Relaxed point defects in TiTa3C4 (Pm-3m)

Each is one defect in a periodic cell, named by the atoms that it adds and removes. Nearby atoms may have rearranged, and its site needn't be the most stable one. Unless it was free, the lattice is the bulk crystal's, which may come from another functional.

Zn in place of one Ti atom (C36Ta27Ti8Zn), relaxed in r2SCAN:
72
Lattice="0 -4.4331 -8.8663 -8.8663 0 4.4331 -4.4331 8.8663 0" pbc="T T T"
Ta -6.647 0.003 -6.65
Ta -2.213 0.002 -6.656
Ta -4.426 2.222 -6.659
Ta -6.631 4.433 -6.658
C -4.43 -4.431 -6.649
Ta -4.429 -2.221 -6.649
C -2.213 -2.215 -6.648
C -4.43 -0.002 -6.648
C -6.645 2.218 -6.649
C -4.428 4.435 -6.6
Zn -8.86 -4.429 -4.431
C -8.863 -2.166 -4.434
Ta -6.651 -2.223 -4.436
C -4.427 -2.214 -4.432
Ta -2.206 -2.214 -4.434
C -11.08 0.002 -4.432
Ti -8.859 0.043 -4.423
C -6.645 0.003 -4.436
Ti -4.434 0.006 -4.428
C -2.213 0.002 -4.435
Ta -11.088 2.233 -4.43
C -8.862 2.229 -4.435
Ta -6.636 2.222 -4.436
C -4.426 2.218 -4.43
C -11.03 4.437 -4.432
Ti -8.823 4.426 -4.429
C -6.636 4.438 -4.43
Ti -4.438 4.432 -4.391
Ta -8.862 -2.222 -2.23
C -6.646 -2.216 -2.216
Ta -4.429 -2.214 -2.215
C -8.865 0.003 -2.226
Ta -6.651 -0.001 -2.224
C -4.431 -0.002 -2.216
Ta -2.203 -0.003 -2.21
C -11.081 2.22 -2.215
Ta -8.866 2.227 -2.219
C -6.646 2.219 -2.216
Ta -4.426 2.209 -2.211
C -2.212 2.218 -2.216
Ta -11.089 4.439 -2.219
C -8.861 4.439 -2.214
Ta -6.642 4.439 -2.205
C -4.427 4.434 -2.205
C -6.647 6.653 -2.215
Ta -4.431 6.66 -2.199
C -8.863 -2.215 0.002
Ti -8.854 0.005 -0.04
C -6.657 0 0.001
Ti -4.472 0.011 -0.002
C -2.26 0.001 0.001
Ta -11.08 2.217 0
C -8.866 2.219 0
Ta -6.655 2.214 0.004
C -4.431 2.208 0.003
Ta -2.206 2.202 0.002
C -11.079 4.435 0.005
Ti -8.859 4.431 -0.003
C -6.647 4.433 0.005
Ti -4.432 4.394 -0.007
C -4.43 6.604 0.003
Ta -11.086 6.653 0.001
C -8.866 6.651 0.001
Ta -6.641 6.662 0.006
C -8.864 0.002 2.17
Ta -6.662 0.001 2.225
Ta -8.867 2.213 2.227
C -6.647 2.219 2.22
Ta -11.079 4.437 2.225
C -8.863 4.438 2.218
C -11.08 6.652 2.219
Ta -8.864 6.659 2.217
